Relaxed crystal structures

Ni14GaAs (P4/mmm), relaxed in r2SCAN:
{"group": "P4/mmm", "cell": {"a": 4.978, "c": 7.002}, "sites": [["Ni", "1a", 0, 0, 0], ["Ni", "1c", 0.5, 0.5, 0], ["Ni", "2e", 0, 0.5, 0.5], ["Ni", "2f", 0, 0.5, 0], ["Ni", "8r", 0.2501, 0.2501, 0.2445], ["Ga", "1b", 0, 0, 0.5], ["As", "1d", 0.5, 0.5, 0.5]]}

Co7Ni8Ga (I4/mmm), relaxed in r2SCAN:
{"group": "I4/mmm", "cell": {"a": 6.935, "c": 7.168}, "sites": [["Ga", "2a", 0, 0, 0], ["Co", "2b", 0, 0, 0.5], ["Co", "4c", 0, 0.5, 0], ["Co", "8h", 0.2566, 0.2566, 0], ["Ni", "16n", 0, 0.2525, 0.2493]]}

Fe3Co4Ni8Ga (I4/mmm), relaxed in r2SCAN:
{"group": "I4/mmm", "cell": {"a": 6.997, "c": 7.158}, "sites": [["Ga", "2a", 0, 0, 0], ["Fe", "2b", 0, 0, 0.5], ["Fe", "4c", 0, 0.5, 0], ["Co", "8h", 0.2543, 0.2543, 0], ["Ni", "16n", 0, 0.2512, 0.2484]]}

Co7Ni8Ga (P4/mmm), relaxed in r2SCAN:
{"group": "P4/mmm", "cell": {"a": 6.987, "c": 3.526}, "sites": [["Ga", "1a", 0, 0, 0], ["Ni", "4j", 0.2507, 0.2507, 0], ["Ni", "4m", 0.2543, 0, 0.5], ["Co", "1c", 0.5, 0.5, 0], ["Co", "2f", 0, 0.5, 0], ["Co", "4o", 0.2522, 0.5, 0.5]]}

Co7Ni8Ga (Cmmm), relaxed in r2SCAN:
{"group": "Cmmm", "cell": {"a": 9.979, "b": 13.881, "c": 2.487}, "sites": [["Ga", "2a", 0, 0, 0], ["Ni", "4g", 0.2554, 0, 0], ["Ni", "8q", 0.1271, 0.1267, 0.5], ["Ni", "4e", 0.25, 0.25, 0], ["Co", "2b", 0.5, 0, 0], ["Co", "4i", 0, 0.2501, 0], ["Co", "8q", 0.3763, 0.1258, 0.5]]}

Co6Ni8CuGa (I4/mmm), relaxed in r2SCAN:
{"group": "I4/mmm", "cell": {"a": 7.042, "c": 7.033}, "sites": [["Ga", "2a", 0, 0, 0], ["Cu", "2b", 0, 0, 0.5], ["Co", "4c", 0, 0.5, 0], ["Co", "8h", 0.2521, 0.2521, 0], ["Ni", "16n", 0, 0.2542, 0.2497]]}

Co6Ni9Ga (R-3m), relaxed in r2SCAN:
{"group": "R-3m", "cell": {"a": 9.9, "c": 6.078}, "sites": [["Ga", "3a", 0, 0, 0], ["Ni", "9e", 0.5, 0, 0], ["Co", "18f", 0.2541, 0, 0], ["Ni", "18h", 0.0843, 0.9157, 0.6643]]}

Co6Ni9Ga (P-6m2), relaxed in r2SCAN:
{"group": "P-6m2", "cell": {"a": 4.966, "c": 8.057}, "sites": [["Ga", "1a", 0, 0, 0], ["Co", "3j", 0.4997, 0.5003, 0], ["Ni", "6n", 0.1687, 0.8313, 0.2539], ["Co", "2i", "2/3", "1/3", 0.2429], ["Co", "1b", 0, 0, 0.5], ["Ni", "3k", 0.5008, 0.4992, 0.5]]}

Co3Ni12Ga (Im-3m), relaxed in r2SCAN:
{"group": "Im-3m", "cell": {"a": 7.003}, "sites": [["Ga", "2a", 0, 0, 0], ["Co", "6b", 0, 0.5, 0.5], ["Ni", "24h", 0, 0.2521, 0.2521]]}

Fe7Ni8Ga (I4/mmm), relaxed in r2SCAN:
{"group": "I4/mmm", "cell": {"a": 7.174, "c": 7.006}, "sites": [["Ga", "2a", 0, 0, 0], ["Fe", "2b", 0, 0, 0.5], ["Fe", "4c", 0, 0.5, 0], ["Fe", "8h", 0.2554, 0.2554, 0], ["Ni", "16n", 0, 0.2508, 0.2473]]}

Co7Ni8Ga (Pmm2), relaxed in r2SCAN:
{"group": "Pmm2", "cell": {"a": 3.49, "b": 3.478, "c": 14.182}, "sites": [["Ga", "1a", 0, 0, 0], ["Ni", "1d", 0.5, 0.5, -0.0001], ["Ni", "1b", 0, 0.5, 0.1286], ["Ni", "1c", 0.5, 0, 0.1288], ["Co", "1a", 0, 0, 0.2511], ["Co", "1d", 0.5, 0.5, 0.2512], ["Ni", "1b", 0, 0.5, 0.3767], ["Ni", "1c", 0.5, 0, 0.3761], ["Co", "1a", 0, 0, 0.5017], ["Co", "1d", 0.5, 0.5, 0.5019], ["Co", "1b", 0, 0.5, 0.6248], ["Ni", "1c", 0.5, 0, 0.6253], ["Co", "1a", 0, 0, 0.7492], ["Co", "1d", 0.5, 0.5, 0.7483], ["Ni", "1b", 0, 0.5, 0.8712], ["Ni", "1c", 0.5, 0, 0.8715]]}

Co7Ni8Ga (P4/mmm), relaxed in r2SCAN:
{"group": "P4/mmm", "cell": {"a": 3.466, "c": 14.347}, "sites": [["Ga", "1a", 0, 0, 0], ["Co", "1c", 0.5, 0.5, 0], ["Ni", "4i", 0, 0.5, 0.1285], ["Co", "2g", 0, 0, 0.2502], ["Co", "2h", 0.5, 0.5, 0.2518], ["Ni", "4i", 0, 0.5, 0.3755], ["Co", "1b", 0, 0, 0.5], ["Co", "1d", 0.5, 0.5, 0.5]]}
